Relaxed structures from a DFT study of Al substituting for Sc at the coincidence interface of Al3Sc(111) with N-terminated WC-type TaN(0001)

They can include metastable forms and reference structures, such as a clean host or a free molecule. Learned potentials proposed many of the starting structures, and made any amorphous part.

A periodic cell (Al55N48Sc17Ta36), relaxed in r2SCAN with the first 36 atoms held:
156
Lattice="8.6688 5.0049 0 -8.6688 5.0049 0 -2.8896 1.6683 22.9648" pbc="T T T"
Ta -2.89 1.668 19.296
Ta -7.229 4.173 19.303
Ta -4.33 4.173 19.303
Ta -1.45 4.173 19.303
Ta 1.45 4.173 19.303
Ta -8.669 6.667 19.303
Ta -5.779 6.673 19.296
Ta -2.89 6.667 19.303
Ta 0 6.673 19.296
Ta 2.89 6.667 19.303
Ta -4.339 9.178 19.303
Ta -1.44 9.178 19.303
N -5.779 3.336 20.667
N -2.89 3.285 20.737
N 0 3.336 20.667
N -10.158 5.864 20.737
N -7.18 5.864 20.737
N -4.378 5.864 20.737
N -1.401 5.864 20.737
N 1.401 5.864 20.737
N 4.379 5.864 20.737
N -5.779 8.29 20.737
N -2.89 8.341 20.667
N 0 8.29 20.737
Al -4.363 2.518 21.874
Al -1.417 2.518 21.874
Al -5.779 4.972 21.874
Al 0 4.972 21.874
Al -7.252 7.523 21.874
Al -4.307 7.523 21.874
Al -1.473 7.523 21.874
Al 1.473 7.523 21.874
Al -2.89 9.977 21.874
Sc -8.669 5.004 22.115
Sc -2.89 5.004 22.115
Sc 2.89 5.004 22.115
Sc -2.89 1.668 1.315
Sc -5.779 6.672 1.316
Sc 0 6.672 1.315
Al 0 1.643 1.434
Al -7.246 4.185 1.433
Al -4.312 4.184 1.443
Al -1.468 4.185 1.44
Al 1.464 4.183 1.437
Al 4.314 4.183 1.434
Al -2.889 6.646 1.441
Al 2.89 6.647 1.434
Al -1.426 9.187 1.436
Al -4.324 2.496 3.774
Al -1.451 2.497 3.773
Al 1.455 2.498 3.766
Sc -8.668 5.005 3.775
Al -5.779 5.015 3.775
Sc -2.889 5.005 3.811
Al 0.002 5.014 3.774
Sc 2.89 5.005 3.775
Al 5.78 5.016 3.766
Al -4.341 7.505 3.772
Al -1.436 7.504 3.774
Al 1.437 7.502 3.765
Al -1.453 0.838 6.125
Al 2.889 3.328 6.126
Al -7.216 5.845 6.126
Al 1.438 5.845 6.125
Al 4.345 5.843 6.125
Al 0.002 8.333 6.126
Sc -5.771 3.342 6.185
Al -2.889 3.337 6.166
Sc -0.005 3.342 6.185
Al -4.333 5.84 6.166
Al -1.444 5.84 6.167
Sc -2.888 8.334 6.185
Al -0.015 1.692 8.526
Al 4.348 4.145 8.527
Al -7.193 4.173 8.529
Al 1.418 4.174 8.527
Sc 5.781 6.627 8.484
Sc -5.818 6.697 8.484
Sc 0.043 6.696 8.483
Al 2.908 6.695 8.525
Al -1.456 9.148 8.528
Al -4.299 4.19 8.624
Al -1.476 4.191 8.624
Al -2.888 6.635 8.623
Sc -8.667 5.006 10.767
Sc 2.892 5.006 10.767
Al -4.275 2.495 10.911
Al -1.502 2.494 10.911
Al 1.485 2.482 10.919
Al -2.89 5.005 10.93
Al 5.782 5.05 10.919
Al -5.757 5.06 10.911
Al -0.02 5.061 10.911
Al -4.37 7.462 10.91
Al -1.407 7.463 10.91
Al 1.407 7.486 10.918
N -5.768 3.343 12.002
N -0.009 3.344 12.002
N -2.889 8.331 12.002
N -2.889 3.366 12.065
N -4.308 5.825 12.064
N -1.469 5.825 12.063
N -10.148 5.866 12.104
N -7.182 5.857 12.103
N 1.405 5.857 12.104
N 4.371 5.866 12.103
N -5.773 8.299 12.104
N -0.005 8.299 12.104
Ta -2.889 1.673 13.517
Ta -7.226 4.172 13.492
Ta -4.335 4.17 13.509
Ta -1.443 4.17 13.508
Ta 1.447 4.172 13.492
Ta -8.668 6.671 13.492
Ta -5.775 6.671 13.516
Ta -2.889 6.674 13.508
Ta -0.004 6.671 13.516
Ta 2.89 6.671 13.492
Ta -4.336 9.177 13.492
Ta -1.442 9.177 13.492
N 0.003 3.335 14.947
N -2.889 8.344 14.947
N 2.888 8.34 14.946
N -2.889 3.341 14.957
N -10.11 5.837 14.952
N -7.227 5.837 14.952
N -4.33 5.837 14.957
N -1.449 5.837 14.957
N 1.448 5.837 14.952
N 4.331 5.837 14.952
N -5.779 8.345 14.952
N 0 8.345 14.952
Ta -2.89 1.668 16.404
Ta -7.224 4.17 16.399
Ta -4.335 4.17 16.403
Ta -1.444 4.17 16.403
Ta 1.445 4.17 16.399
Ta -8.668 6.673 16.399
Ta -5.779 6.673 16.404
Ta -2.889 6.674 16.402
Ta 0 6.673 16.404
Ta 2.889 6.673 16.399
Ta -4.334 9.176 16.399
Ta -1.445 9.176 16.399
N -2.889 3.339 17.849
N 0.001 3.336 17.844
N -10.111 5.837 17.848
N -7.227 5.837 17.848
N -4.332 5.837 17.849
N -1.447 5.838 17.85
N 1.448 5.837 17.848
N 4.332 5.837 17.848
N -5.779 8.344 17.848
N -2.889 8.342 17.844
N 0 8.344 17.848
N 2.889 8.341 17.844

A periodic cell (Al55N48Sc17Ta36), relaxed in r2SCAN with the first 36 atoms held:
156
Lattice="8.6688 5.0049 0 -8.6688 5.0049 0 -2.8896 1.6683 22.9648" pbc="T T T"
Ta -2.89 1.668 19.296
Ta -7.229 4.173 19.303
Ta -4.33 4.173 19.303
Ta -1.45 4.173 19.303
Ta 1.45 4.173 19.303
Ta -8.669 6.667 19.303
Ta -5.779 6.673 19.296
Ta -2.89 6.667 19.303
Ta 0 6.673 19.296
Ta 2.89 6.667 19.303
Ta -4.339 9.178 19.303
Ta -1.44 9.178 19.303
N -5.779 3.336 20.667
N -2.89 3.285 20.737
N 0 3.336 20.667
N -10.158 5.864 20.737
N -7.18 5.864 20.737
N -4.378 5.864 20.737
N -1.401 5.864 20.737
N 1.401 5.864 20.737
N 4.379 5.864 20.737
N -5.779 8.29 20.737
N -2.89 8.341 20.667
N 0 8.29 20.737
Al -4.363 2.518 21.874
Al -1.417 2.518 21.874
Al -5.779 4.972 21.874
Al 0 4.972 21.874
Al -7.252 7.523 21.874
Al -4.307 7.523 21.874
Al -1.473 7.523 21.874
Al 1.473 7.523 21.874
Al -2.89 9.977 21.874
Sc -8.669 5.004 22.115
Sc -2.89 5.004 22.115
Sc 2.89 5.004 22.115
Sc -5.779 6.672 1.327
Sc 0 6.671 1.321
Sc 5.779 6.671 1.321
Al 0.001 1.642 1.434
Al -7.244 4.183 1.435
Al -4.316 4.181 1.438
Al -1.469 4.184 1.427
Al 1.464 4.18 1.438
Al 4.313 4.182 1.434
Al -2.889 6.648 1.435
Al 2.891 6.644 1.428
Al -1.422 9.188 1.429
Al -4.327 2.499 3.767
Al -1.45 2.497 3.766
Al 1.453 2.497 3.786
Sc -8.668 5.004 3.773
Al -5.779 5.013 3.787
Sc -2.889 5.004 3.774
Al 0.003 5.013 3.768
Sc 2.891 5.002 3.773
Al 5.78 5.013 3.769
Al -4.34 7.503 3.786
Al -1.436 7.501 3.768
Al 1.44 7.504 3.765
Al -1.432 0.845 6.134
Al -2.904 3.337 6.132
Al -1.454 5.849 6.134
Al 1.441 5.823 6.132
Al 4.342 5.823 6.132
Al 0.017 8.344 6.133
Al 2.891 3.278 6.201
Sc -0.033 3.355 6.161
Al -7.173 5.867 6.205
Al -4.385 5.867 6.204
Sc 2.891 8.304 6.162
Sc -2.854 8.361 6.161
Sc -2.887 1.667 8.486
Al 0.049 1.686 8.524
Al 1.458 4.121 8.523
Al 4.324 4.121 8.521
Al -7.182 4.203 8.527
Al -4.372 4.203 8.525
Al -1.438 4.168 8.513
Al -2.937 6.689 8.523
Sc 0.002 6.673 8.486
Al 2.891 6.678 8.515
Al -1.446 9.172 8.51
Al -5.777 6.677 8.734
Sc -2.872 4.995 10.772
Sc 2.891 5.024 10.771
Sc -0.015 10 10.773
Al -4.291 2.481 10.913
Al -1.484 2.478 10.913
Al 1.459 2.497 10.922
Al -5.778 5.019 10.922
Al 0.004 5.054 10.914
Al 5.778 5.055 10.916
Al -4.346 7.5 10.921
Al -1.402 7.482 10.914
Al 1.404 7.485 10.912
N -0.006 3.342 12.021
N -2.881 8.347 12.021
N 2.891 8.334 12.022
N -2.89 3.299 12.109
N -10.145 5.86 12.108
N -7.187 5.86 12.084
N -4.369 5.86 12.085
N -1.411 5.86 12.108
N 1.412 5.858 12.109
N 4.369 5.858 12.108
N -5.778 8.301 12.087
N 0.002 8.304 12.109
Ta -2.889 1.669 13.521
Ta -7.225 4.173 13.496
Ta -4.333 4.174 13.496
Ta -1.448 4.173 13.5
Ta 1.448 4.171 13.496
Ta -8.667 6.671 13.495
Ta -5.779 6.674 13.512
Ta -2.891 6.671 13.495
Ta 0.001 6.673 13.521
Ta 2.89 6.669 13.499
Ta -4.337 9.176 13.496
Ta -1.441 9.178 13.5
N -5.779 3.337 14.949
N 0 3.337 14.949
N -2.889 8.342 14.949
N -2.89 3.342 14.957
N -10.108 5.837 14.957
N -7.227 5.837 14.954
N -4.331 5.837 14.955
N -1.45 5.837 14.957
N 1.45 5.835 14.957
N 4.33 5.836 14.957
N -5.779 8.345 14.955
N 0.001 8.347 14.957
Ta -2.89 1.668 16.406
Ta -7.223 4.171 16.401
Ta -4.335 4.171 16.4
Ta -1.445 4.17 16.401
Ta 1.445 4.17 16.401
Ta -8.668 6.673 16.4
Ta -5.779 6.673 16.404
Ta -2.89 6.673 16.4
Ta 0 6.673 16.406
Ta 2.89 6.673 16.401
Ta -4.334 9.175 16.401
Ta -1.445 9.175 16.401
N -5.779 3.336 17.845
N -2.89 3.34 17.85
N 0 3.336 17.845
N -10.111 5.837 17.85
N -7.226 5.837 17.849
N -4.332 5.837 17.849
N -1.448 5.837 17.85
N 1.448 5.837 17.85
N 4.332 5.837 17.85
N -5.779 8.344 17.849
N -2.889 8.341 17.845
N 0 8.344 17.85

A periodic cell (Al54N48Sc18Ta36), relaxed in r2SCAN with the first 36 atoms held:
156
Lattice="8.6688 5.0049 0 -8.6688 5.0049 0 -2.8896 1.6683 22.9648" pbc="T T T"
Ta -2.89 1.668 19.296
Ta -7.229 4.173 19.303
Ta -4.33 4.173 19.303
Ta -1.45 4.173 19.303
Ta 1.45 4.173 19.303
Ta -8.669 6.667 19.303
Ta -5.779 6.673 19.296
Ta -2.89 6.667 19.303
Ta 0 6.673 19.296
Ta 2.89 6.667 19.303
Ta -4.339 9.178 19.303
Ta -1.44 9.178 19.303
N -5.779 3.336 20.667
N -2.89 3.285 20.737
N 0 3.336 20.667
N -10.158 5.864 20.737
N -7.18 5.864 20.737
N -4.378 5.864 20.737
N -1.401 5.864 20.737
N 1.401 5.864 20.737
N 4.379 5.864 20.737
N -5.779 8.29 20.737
N -2.89 8.341 20.667
N 0 8.29 20.737
Al -4.363 2.518 21.874
Al -1.417 2.518 21.874
Al -5.779 4.972 21.874
Al 0 4.972 21.874
Al -7.252 7.523 21.874
Al -4.307 7.523 21.874
Al -1.473 7.523 21.874
Al 1.473 7.523 21.874
Al -2.89 9.977 21.874
Sc -8.669 5.004 22.115
Sc -2.89 5.004 22.115
Sc 2.89 5.004 22.115
Sc -2.89 1.667 1.315
Sc -5.779 6.672 1.315
Sc 0 6.672 1.315
Al 0.001 1.64 1.429
Al -7.248 4.185 1.427
Al -4.312 4.183 1.43
Al -1.468 4.185 1.427
Al 1.467 4.183 1.43
Al 4.311 4.185 1.427
Al -2.889 6.646 1.429
Al 2.89 6.645 1.429
Al -1.422 9.188 1.43
Al -4.325 2.496 3.761
Al -1.451 2.497 3.76
Al 1.454 2.496 3.761
Al -5.779 5.014 3.761
Sc -2.889 5.004 3.767
Al 0.001 5.014 3.762
Sc 2.89 5.004 3.767
Al 5.78 5.014 3.762
Al -4.341 7.502 3.76
Al -1.435 7.501 3.761
Al 1.438 7.502 3.76
Sc 0 10.008 3.768
Al -1.45 0.836 6.121
Al -2.889 3.329 6.12
Al 2.89 3.329 6.12
Al -7.218 5.841 6.122
Al -4.339 5.841 6.121
Al -1.439 5.841 6.122
Al 1.44 5.841 6.121
Al 4.341 5.841 6.122
Al 0.001 8.334 6.12
Sc -5.778 3.336 6.166
Sc 0.001 3.337 6.166
Sc -2.888 8.341 6.166
Sc -2.888 1.667 8.494
Al 0.001 1.679 8.514
Al -7.213 4.164 8.515
Al -4.342 4.164 8.514
Al -1.434 4.164 8.515
Al 1.437 4.164 8.514
Al 4.345 4.164 8.515
Sc -5.778 6.672 8.494
Al -2.889 6.684 8.514
Sc 0.002 6.672 8.494
Al 2.891 6.683 8.514
Al -1.452 9.169 8.514
Sc -8.667 5.005 10.765
Sc -2.888 5.005 10.767
Sc 2.891 5.006 10.765
Al -4.29 2.478 10.921
Al -1.487 2.477 10.92
Al 1.49 2.478 10.92
Al -5.778 5.055 10.921
Al 0.002 5.056 10.921
Al 5.781 5.055 10.92
Al -4.377 7.483 10.92
Al -1.399 7.483 10.921
Al 1.403 7.483 10.919
N -5.778 3.337 12.009
N 0.001 3.337 12.009
N -2.888 8.342 12.009
N -2.889 3.304 12.108
N -10.142 5.856 12.109
N -7.194 5.856 12.108
N -4.363 5.856 12.108
N -1.414 5.856 12.108
N 1.417 5.856 12.109
N 4.365 5.856 12.108
N -5.778 8.309 12.109
N 0.001 8.309 12.109
Ta -2.889 1.668 13.521
Ta -7.226 4.172 13.499
Ta -4.331 4.172 13.499
Ta -1.447 4.172 13.499
Ta 1.448 4.172 13.499
Ta -8.668 6.67 13.498
Ta -5.779 6.673 13.521
Ta -2.889 6.67 13.499
Ta 0.001 6.673 13.521
Ta 2.89 6.67 13.498
Ta -4.336 9.177 13.499
Ta -1.442 9.177 13.499
N -5.779 3.337 14.95
N -2.889 3.342 14.959
N 0 3.337 14.95
N -10.109 5.836 14.958
N -7.228 5.837 14.958
N -4.33 5.836 14.958
N -1.449 5.837 14.958
N 1.45 5.836 14.958
N 4.33 5.836 14.958
N -5.779 8.347 14.958
N -2.889 8.341 14.95
N 0 8.347 14.958
Ta -2.89 1.668 16.406
Ta -7.224 4.17 16.401
Ta -4.335 4.17 16.401
Ta -1.444 4.17 16.401
Ta 1.445 4.17 16.401
Ta -8.669 6.673 16.401
Ta -5.779 6.673 16.406
Ta -2.889 6.673 16.401
Ta 0 6.673 16.406
Ta 2.89 6.673 16.401
Ta -4.334 9.175 16.401
Ta -1.445 9.175 16.401
N -5.779 3.336 17.846
N 0 3.336 17.846
N -2.889 8.341 17.846
N -2.889 3.339 17.85
N -10.111 5.837 17.85
N -7.227 5.837 17.85
N -4.332 5.837 17.85
N -1.448 5.837 17.85
N 1.448 5.837 17.851
N 4.332 5.837 17.85
N -5.779 8.344 17.85
N 0 8.344 17.85

A slab (Al55N48Sc17Ta36), relaxed in r2SCAN with the first 36 atoms held:
156
Lattice="8.6688 5.0049 0 -8.6688 5.0049 0 0 0 34.59" pbc="T T F"
Ta 0 1.662 13.432
Ta -7.229 4.173 13.432
Ta -4.33 4.173 13.432
Ta -1.45 4.173 13.432
Ta 1.45 4.173 13.432
Ta 4.33 4.173 13.432
Ta 7.229 4.173 13.432
Ta -5.779 6.672 13.426
Ta -2.89 6.667 13.432
Ta 0 6.672 13.426
Ta 2.89 6.667 13.432
Ta 5.779 6.672 13.426
N -5.779 3.336 14.796
N 0 3.336 14.796
N 5.779 3.336 14.796
N -1.489 0.859 14.867
N 1.489 0.859 14.867
N -2.89 3.285 14.867
N 2.89 3.285 14.867
N -4.378 5.864 14.867
N -1.401 5.864 14.867
N 1.401 5.864 14.867
N 4.379 5.864 14.867
N 0 8.29 14.867
Al -4.363 2.518 16.003
Al -1.417 2.518 16.003
Al 1.417 2.518 16.003
Al 4.362 2.518 16.003
Al -5.779 4.972 16.003
Al 0 4.972 16.003
Al 5.779 4.972 16.003
Al -1.473 7.523 16.003
Al 1.473 7.523 16.003
Sc 0 -0.001 16.244
Sc -2.89 5.004 16.244
Sc 2.89 5.004 16.244
Al -2.89 5.005 5.383
N -2.889 3.444 6.365
N -4.242 5.785 6.364
N -1.538 5.785 6.365
N -1.458 0.889 6.487
N -5.765 3.347 6.514
N -0.016 3.346 6.513
N 2.929 3.299 6.488
N -7.172 5.826 6.488
N 1.391 5.825 6.488
N 4.346 5.895 6.488
N -2.89 8.324 6.514
N -0.041 8.305 6.488
Ta 0.036 1.646 7.546
Ta 1.482 4.151 7.547
Ta 4.333 4.211 7.548
Ta 7.225 4.212 7.548
Ta 2.855 6.65 7.548
Ta 1.409 9.154 7.547
Ta -2.889 1.718 7.559
Ta -4.389 4.138 7.631
Ta -1.39 4.139 7.631
Ta -5.733 6.645 7.559
Ta -0.046 6.647 7.559
Ta -2.89 6.736 7.632
N 1.442 0.834 9.131
N -2.889 3.327 9.112
N 0.009 3.33 9.144
N 2.887 3.337 9.131
N 5.78 3.345 9.145
N -4.341 5.842 9.112
N -1.437 5.842 9.112
N 1.449 5.839 9.132
N 4.334 5.833 9.132
N 7.225 5.833 9.131
N 0.004 8.342 9.131
N 2.882 8.335 9.145
Ta 0 1.667 10.534
Ta 2.886 1.669 10.528
Ta -7.225 4.171 10.534
Ta -4.335 4.17 10.537
Ta -1.445 4.17 10.537
Ta 1.446 4.171 10.534
Ta 4.333 4.17 10.534
Ta -2.889 6.673 10.537
Ta 0.003 6.674 10.529
Ta 2.89 6.671 10.534
Ta 5.779 6.669 10.528
Ta -1.444 9.175 10.534
N -1.443 0.832 11.994
N -5.779 3.336 11.99
N -2.89 3.337 11.993
N 0 3.336 11.99
N 2.89 3.337 11.994
N 5.779 3.336 11.99
N -7.225 5.837 11.994
N -4.332 5.837 11.993
N -1.446 5.837 11.994
N 1.447 5.838 11.994
N 4.334 5.837 11.994
N 0 8.342 11.994
Sc 0 3.335 18.413
Sc -2.889 8.34 18.414
Sc 2.89 8.339 18.415
Al -1.468 0.848 18.53
Al 1.471 0.85 18.531
Al -2.89 3.303 18.524
Al 2.889 3.302 18.529
Al -4.359 5.854 18.533
Al -1.42 5.854 18.528
Al 1.422 5.853 18.53
Al 4.36 5.854 18.528
Al 0 8.307 18.524
Sc -2.891 1.669 20.869
Al -0.001 1.677 20.864
Sc 2.889 1.668 20.876
Al -7.221 4.168 20.861
Al -4.342 4.167 20.863
Al -1.441 4.168 20.858
Al 1.439 4.168 20.862
Al 4.337 4.169 20.861
Al 7.217 4.168 20.859
Al -2.89 6.683 20.865
Sc -0.001 6.674 20.869
Al 2.889 6.681 20.861
Sc 0.003 0.007 23.245
Al -4.34 2.512 23.221
Al -1.437 2.505 23.22
Al 1.44 2.506 23.236
Al 4.336 2.505 23.237
Al -5.782 5.005 23.24
Sc -2.898 5.012 23.244
Al 0.003 5.001 23.225
Sc 2.886 5.001 23.247
Al 5.772 5.001 23.224
Al -1.456 7.508 23.223
Al 1.446 7.518 23.223
Sc 2.885 8.334 25.55
Al -1.422 0.83 25.625
Sc -0.015 3.348 25.55
Sc 5.785 3.348 25.55
Al -2.9 3.373 25.62
Al -1.479 5.834 25.626
Al 1.462 5.826 25.626
Al 4.306 5.825 25.625
Al 0 8.378 25.622
Al 1.466 0.854 25.744
Al 2.886 3.312 25.745
Al -4.365 5.859 25.741
Sc -2.897 1.68 27.913
Sc -0.007 6.685 27.917
Al -0.047 1.597 27.978
Al -4.252 4.189 27.976
Al 1.485 4.255 27.982
Al 4.282 4.255 27.981
Al -2.86 6.604 27.979
Al 1.347 9.19 27.978
Al -1.439 4.175 28.081
Al 7.201 4.175 28.084
Al 2.884 6.701 28.083

A slab (Al55N48Sc17Ta36), relaxed in r2SCAN with the first 36 atoms held:
156
Lattice="8.6688 5.0049 0 -8.6688 5.0049 0 0 0 34.59" pbc="T T F"
Ta 0 1.662 13.432
Ta -7.229 4.173 13.432
Ta -4.33 4.173 13.432
Ta -1.45 4.173 13.432
Ta 1.45 4.173 13.432
Ta 4.33 4.173 13.432
Ta 7.229 4.173 13.432
Ta -5.779 6.672 13.426
Ta -2.89 6.667 13.432
Ta 0 6.672 13.426
Ta 2.89 6.667 13.432
Ta 5.779 6.672 13.426
N -5.779 3.336 14.796
N 0 3.336 14.796
N 5.779 3.336 14.796
N -1.489 0.859 14.867
N 1.489 0.859 14.867
N -2.89 3.285 14.867
N 2.89 3.285 14.867
N -4.378 5.864 14.867
N -1.401 5.864 14.867
N 1.401 5.864 14.867
N 4.379 5.864 14.867
N 0 8.29 14.867
Al -4.363 2.518 16.003
Al -1.417 2.518 16.003
Al 1.417 2.518 16.003
Al 4.362 2.518 16.003
Al -5.779 4.972 16.003
Al 0 4.972 16.003
Al 5.779 4.972 16.003
Al -1.473 7.523 16.003
Al 1.473 7.523 16.003
Sc 0 -0.001 16.244
Sc -2.89 5.004 16.244
Sc 2.89 5.004 16.244
N -1.449 0.842 6.499
N 1.441 0.842 6.499
N -5.783 3.344 6.499
N -2.893 3.344 6.5
N -0.003 3.345 6.499
N 2.886 3.344 6.499
N 5.776 3.344 6.499
N -4.338 5.847 6.5
N -1.448 5.847 6.499
N 1.441 5.847 6.5
N 4.331 5.847 6.5
N -0.004 8.349 6.499
Ta -2.889 1.667 7.559
Ta 0.001 1.667 7.558
Ta -7.223 4.169 7.558
Ta -4.333 4.169 7.558
Ta -1.444 4.17 7.558
Ta 1.446 4.17 7.558
Ta 4.335 4.169 7.558
Ta -5.778 6.672 7.559
Ta -2.889 6.672 7.558
Ta 0.001 6.672 7.559
Ta 2.891 6.672 7.558
Ta -1.444 9.175 7.558
N -2.889 3.335 9.135
N 0.001 3.334 9.134
N 2.891 3.335 9.135
N -7.223 5.837 9.135
N -4.333 5.837 9.135
N -1.444 5.837 9.135
N 1.446 5.837 9.135
N 4.335 5.837 9.135
N 7.225 5.837 9.135
N -2.889 8.339 9.134
N 0.001 8.34 9.135
N 2.891 8.339 9.134
Ta -2.89 1.668 10.535
Ta 0 1.668 10.534
Ta 2.89 1.668 10.535
Ta -7.224 4.17 10.534
Ta -4.334 4.17 10.534
Ta -1.445 4.17 10.534
Ta 1.445 4.17 10.534
Ta 4.335 4.17 10.534
Ta 7.224 4.17 10.534
Ta -2.889 6.673 10.534
Ta 0 6.673 10.535
Ta 2.89 6.673 10.534
N -1.442 0.832 11.996
N -5.779 3.336 11.99
N -2.889 3.338 11.996
N 0 3.336 11.991
N 2.89 3.338 11.996
N 5.779 3.336 11.99
N -7.226 5.837 11.996
N -4.332 5.837 11.996
N -1.447 5.837 11.996
N 1.448 5.837 11.996
N 4.332 5.837 11.996
N 0 8.343 11.996
Sc -0.001 3.336 18.413
Sc -2.888 8.341 18.414
Sc 2.89 8.34 18.414
Al -1.468 0.849 18.53
Al 1.468 0.849 18.534
Al -2.891 3.305 18.525
Al 2.889 3.306 18.531
Al -4.357 5.853 18.536
Al -1.421 5.855 18.528
Al 1.422 5.852 18.531
Al 4.358 5.853 18.529
Al 0 8.309 18.525
Sc -2.891 1.671 20.868
Al -0.002 1.678 20.863
Sc 2.888 1.67 20.891
Al -4.342 4.168 20.864
Al -1.442 4.169 20.857
Al 1.438 4.17 20.863
Al 4.337 4.17 20.863
Al 7.217 4.169 20.858
Al -2.89 6.683 20.864
Sc -0.002 6.675 20.867
Al 2.888 6.683 20.861
Al 1.448 9.173 20.863
Sc 0 0.009 23.238
Al -4.34 2.508 23.226
Al -1.444 2.507 23.226
Sc -2.896 5.012 23.238
Al -0.002 5.008 23.231
Sc 2.887 5.004 23.239
Al 5.776 5.007 23.23
Al -1.45 7.512 23.227
Al 1.446 7.513 23.228
Al 1.439 2.508 23.25
Al 4.336 2.509 23.252
Al -5.782 5.005 23.256
Al -1.414 0.844 25.632
Al -2.912 3.373 25.628
Sc -0.051 3.37 25.553
Sc 5.822 3.37 25.555
Al -1.483 5.848 25.631
Al 1.456 5.815 25.633
Al 4.316 5.814 25.633
Sc 2.886 8.294 25.559
Al 0.015 8.377 25.63
Al 1.447 0.847 25.708
Al 2.886 3.333 25.704
Al -4.345 5.85 25.707
Sc -2.895 1.682 27.93
Sc -0.004 6.686 27.931
Al 0.027 1.666 28.029
Al -7.225 4.212 28.03
Al -4.344 4.216 28.031
Al 1.461 4.162 28.036
Al 4.311 4.162 28.03
Al -2.924 6.674 28.034
Al -1.501 4.216 28.081
Al 7.268 4.211 28.092
Al 2.884 6.629 28.097
Al 2.887 1.678 28.15

A slab (Al54N48Sc18Ta36), relaxed in r2SCAN with the first 36 atoms held:
156
Lattice="8.6688 5.0049 0 -8.6688 5.0049 0 0 0 34.59" pbc="T T F"
Ta 0 1.662 13.432
Ta -7.229 4.173 13.432
Ta -4.33 4.173 13.432
Ta -1.45 4.173 13.432
Ta 1.45 4.173 13.432
Ta 4.33 4.173 13.432
Ta 7.229 4.173 13.432
Ta -5.779 6.672 13.426
Ta -2.89 6.667 13.432
Ta 0 6.672 13.426
Ta 2.89 6.667 13.432
Ta 5.779 6.672 13.426
N -5.779 3.336 14.796
N 0 3.336 14.796
N 5.779 3.336 14.796
N -1.489 0.859 14.867
N 1.489 0.859 14.867
N -2.89 3.285 14.867
N 2.89 3.285 14.867
N -4.378 5.864 14.867
N -1.401 5.864 14.867
N 1.401 5.864 14.867
N 4.379 5.864 14.867
N 0 8.29 14.867
Al -4.363 2.518 16.003
Al -1.417 2.518 16.003
Al 1.417 2.518 16.003
Al 4.362 2.518 16.003
Al -5.779 4.972 16.003
Al 0 4.972 16.003
Al 5.779 4.972 16.003
Al -1.473 7.523 16.003
Al 1.473 7.523 16.003
Sc 0 -0.001 16.244
Sc -2.89 5.004 16.244
Sc 2.89 5.004 16.244
N -1.449 0.843 6.499
N 1.442 0.842 6.499
N -5.783 3.344 6.499
N -2.893 3.345 6.5
N -0.004 3.344 6.499
N 2.887 3.344 6.499
N 5.776 3.345 6.499
N -4.338 5.847 6.5
N -1.449 5.847 6.5
N 1.441 5.847 6.499
N 4.331 5.847 6.499
N -0.004 8.349 6.499
Ta -2.889 1.667 7.559
Ta 0.001 1.667 7.557
Ta -4.334 4.169 7.557
Ta -1.444 4.169 7.557
Ta 1.446 4.169 7.557
Ta 4.335 4.17 7.557
Ta -5.778 6.672 7.559
Ta -2.889 6.672 7.557
Ta 0.001 6.672 7.559
Ta 2.89 6.672 7.557
Ta -1.444 9.175 7.557
Ta 1.445 9.174 7.557
N -2.889 3.335 9.134
N 0.001 3.334 9.134
N 2.891 3.334 9.134
N -7.223 5.837 9.135
N -4.333 5.837 9.134
N -1.444 5.837 9.134
N 1.446 5.837 9.135
N 4.335 5.837 9.134
N 7.225 5.837 9.135
N -2.889 8.339 9.134
N 0.001 8.339 9.135
N 2.891 8.339 9.134
Ta -2.89 1.668 10.534
Ta 0 1.668 10.534
Ta 2.89 1.667 10.534
Ta -7.224 4.17 10.534
Ta -4.334 4.17 10.534
Ta -1.445 4.17 10.534
Ta 1.445 4.17 10.534
Ta 4.335 4.17 10.534
Ta 7.224 4.17 10.534
Ta -2.89 6.673 10.534
Ta 0 6.672 10.535
Ta 2.89 6.673 10.534
N -1.442 0.832 11.996
N -5.779 3.336 11.99
N -2.889 3.338 11.995
N 0 3.336 11.99
N 2.89 3.338 11.996
N 5.779 3.336 11.99
N -7.226 5.837 11.996
N -4.332 5.837 11.995
N -1.447 5.837 11.995
N 1.448 5.837 11.996
N 4.332 5.837 11.995
N 0 8.343 11.996
Sc 0 3.335 18.416
Sc -2.889 8.34 18.416
Sc 2.89 8.34 18.416
Al -1.468 0.848 18.531
Al 1.47 0.849 18.529
Al -2.89 3.303 18.525
Al 2.889 3.303 18.525
Al -4.358 5.853 18.531
Al -1.42 5.854 18.529
Al 1.421 5.853 18.531
Al 4.359 5.854 18.529
Al -0.001 8.308 18.525
Sc -2.891 1.67 20.868
Al -0.001 1.678 20.866
Sc 2.889 1.67 20.868
Al -7.22 4.168 20.864
Al -4.342 4.167 20.864
Al -1.441 4.168 20.864
Al 1.437 4.167 20.864
Al 4.339 4.168 20.864
Al 7.216 4.167 20.864
Al -2.89 6.683 20.866
Sc -0.001 6.674 20.868
Al 2.889 6.683 20.866
Sc -0.003 0.004 23.239
Al -4.341 2.507 23.233
Al -1.442 2.508 23.234
Al 1.439 2.507 23.234
Al 4.337 2.508 23.234
Al -5.782 5.004 23.237
Sc -2.893 5.009 23.239
Al -0.002 5.004 23.237
Sc 2.887 5.009 23.24
Al 5.777 5.004 23.237
Al -1.451 7.512 23.233
Al 1.447 7.513 23.233
Al -1.424 0.825 25.641
Al 1.414 0.825 25.641
Sc -5.784 3.342 25.572
Sc -0.005 3.342 25.572
Sc 5.774 3.343 25.572
Al -2.894 3.374 25.636
Al 2.885 3.374 25.636
Al -4.313 5.83 25.641
Al -1.475 5.83 25.641
Al 1.466 5.83 25.641
Al 4.304 5.83 25.641
Al -0.004 8.379 25.636
Sc -2.896 1.68 27.923
Sc 2.884 1.68 27.923
Sc -0.006 6.685 27.923
Al -0.006 1.651 28.09
Al -7.255 4.197 28.085
Al -4.316 4.196 28.09
Al -1.476 4.197 28.084
Al 1.463 4.196 28.091
Al 4.303 4.197 28.085
Al 7.243 4.196 28.091
Al -2.895 6.656 28.089
Al 2.884 6.656 28.09
